Relaxed structures: P3121 Te(10-10) on Pnma LaYO3(100)

2 cells of Te(10-10) on 1 of LaYO3(100), with [0001] along [001]; the film is strained by −1.4% and −5.0% in the plane and +4.0% along its normal. The learned potential PET-MAD placed the film on the substrate, for up to three pairs of terminations. DFT then relaxed up to 6 Å on each side of the interface, with the rest of the substrate held and the rest of the film rigid, and the same atoms of each slab alone.

The interface (La12O36Te36Y12), relaxed in r2SCAN+rVV10:
96
Lattice="5.8676 0 0 0 8.4871 0 0 0 56" pbc="T T F"
O 5.118 0.135 7.341
O 5.119 4.106 7.343
O 2.282 2.12 7.808
La 5.817 6.365 7.992
Y 3.102 0.098 8.201
Y 3.101 4.144 8.203
La 0.062 2.122 8.295
O 3.574 6.364 8.413
O 1.266 4.877 9.365
O 1.265 7.856 9.361
O 4.008 0.545 10.074
O 4.009 3.692 10.073
O 0.772 2.121 10.752
La 2.799 6.365 10.838
Y 0.029 0.01 11.156
Y 0.031 4.232 11.157
La 3.021 2.121 11.517
O 5.147 6.366 11.457
O 1.808 4.83 12.36
O 1.808 7.901 12.36
O 4.741 0.587 13.041
O 4.741 3.657 13.041
O 2.17 2.122 13.855
La 0.093 6.365 13.917
Y 2.934 0 14.219
Y 2.934 4.244 14.219
La 5.774 2.122 14.521
O 3.697 6.365 14.583
O 1.126 4.83 15.397
O 1.126 7.901 15.397
O 4.06 0.587 16.078
O 4.06 3.657 16.078
O 0.764 2.122 16.893
La 2.841 6.365 16.954
Y 0 0 17.257
Y 0 4.244 17.257
La 3.027 2.122 17.559
O 5.104 6.365 17.62
O 1.808 4.83 18.435
O 1.808 7.901 18.435
O 4.741 0.587 19.116
O 4.741 3.657 19.116
O 2.198 2.123 20.014
La 0.08 6.365 20.025
Y 2.944 0.004 20.281
Y 2.946 4.241 20.283
La 5.743 2.12 20.639
O 3.661 6.367 20.627
O 1.127 4.785 21.472
O 1.119 7.95 21.465
O 4.168 0.59 22.11
O 4.17 3.654 22.113
O 0.633 2.123 23.029
La 2.94 6.374 22.991
Y 0.089 4.315 23.344
Y 0.087 8.415 23.347
O 5.191 6.363 23.386
La 2.891 2.118 23.453
O 2.133 4.453 24.194
O 2.131 8.289 24.173
Te 3.666 4.319 25.935
Te 3.692 8.451 25.959
Te 1.775 2.222 27.058
Te 1.479 6.462 27.214
Te 5.665 0.09 28.096
Te 5.692 4.237 28.072
Te 3.726 2.387 30.256
Te 3.706 6.627 30.252
Te 1.707 0.653 31.303
Te 1.707 4.897 31.303
Te 5.62 2.423 32.346
Te 5.62 6.666 32.346
Te 3.669 0.306 34.28
Te 3.669 4.549 34.28
Te 1.707 2.775 35.327
Te 1.707 7.019 35.327
Te 5.62 0.301 36.37
Te 5.62 4.545 36.37
Te 3.669 2.428 38.304
Te 3.669 6.671 38.304
Te 1.707 0.653 39.351
Te 1.707 4.897 39.351
Te 5.62 2.423 40.394
Te 5.62 6.666 40.394
Te 3.669 0.306 42.328
Te 3.669 4.549 42.328
Te 1.707 2.775 43.375
Te 1.707 7.019 43.375
Te 5.561 0.279 44.42
Te 5.561 4.522 44.42
Te 3.388 2.377 46.465
Te 3.388 6.62 46.465
Te 1.41 0.598 47.589
Te 1.41 4.842 47.589
Te 5.269 2.339 48.557
Te 5.269 6.583 48.557

The strained slab of P3121 Te(10-10) alone (Te36), relaxed in r2SCAN+rVV10:
36
Lattice="5.8676 0 0 0 8.4871 0 0 0 35.84" pbc="T T F"
Te 3.931 0.232 6.764
Te 3.932 4.476 6.764
Te 1.922 6.975 7.75
Te 1.923 2.733 7.752
Te 5.817 0.271 8.814
Te 5.817 4.514 8.815
Te 3.685 2.419 10.832
Te 3.685 6.662 10.832
Te 1.661 0.679 11.882
Te 1.661 4.922 11.882
Te 5.574 2.448 12.926
Te 5.574 6.692 12.926
Te 3.623 0.331 14.86
Te 3.623 4.575 14.86
Te 1.661 2.8 15.906
Te 1.661 7.044 15.906
Te 5.574 0.326 16.95
Te 5.574 4.57 16.95
Te 3.623 2.453 18.884
Te 3.623 6.696 18.884
Te 1.661 0.679 19.93
Te 1.661 4.922 19.93
Te 5.574 2.448 20.974
Te 5.574 6.692 20.974
Te 3.623 0.331 22.908
Te 3.623 4.575 22.908
Te 1.661 2.8 23.954
Te 1.661 7.044 23.954
Te 5.516 0.304 25
Te 5.516 4.548 25
Te 3.342 2.402 27.045
Te 3.342 6.646 27.045
Te 1.364 0.624 28.168
Te 1.364 4.867 28.168
Te 5.224 2.364 29.136
Te 5.224 6.608 29.136
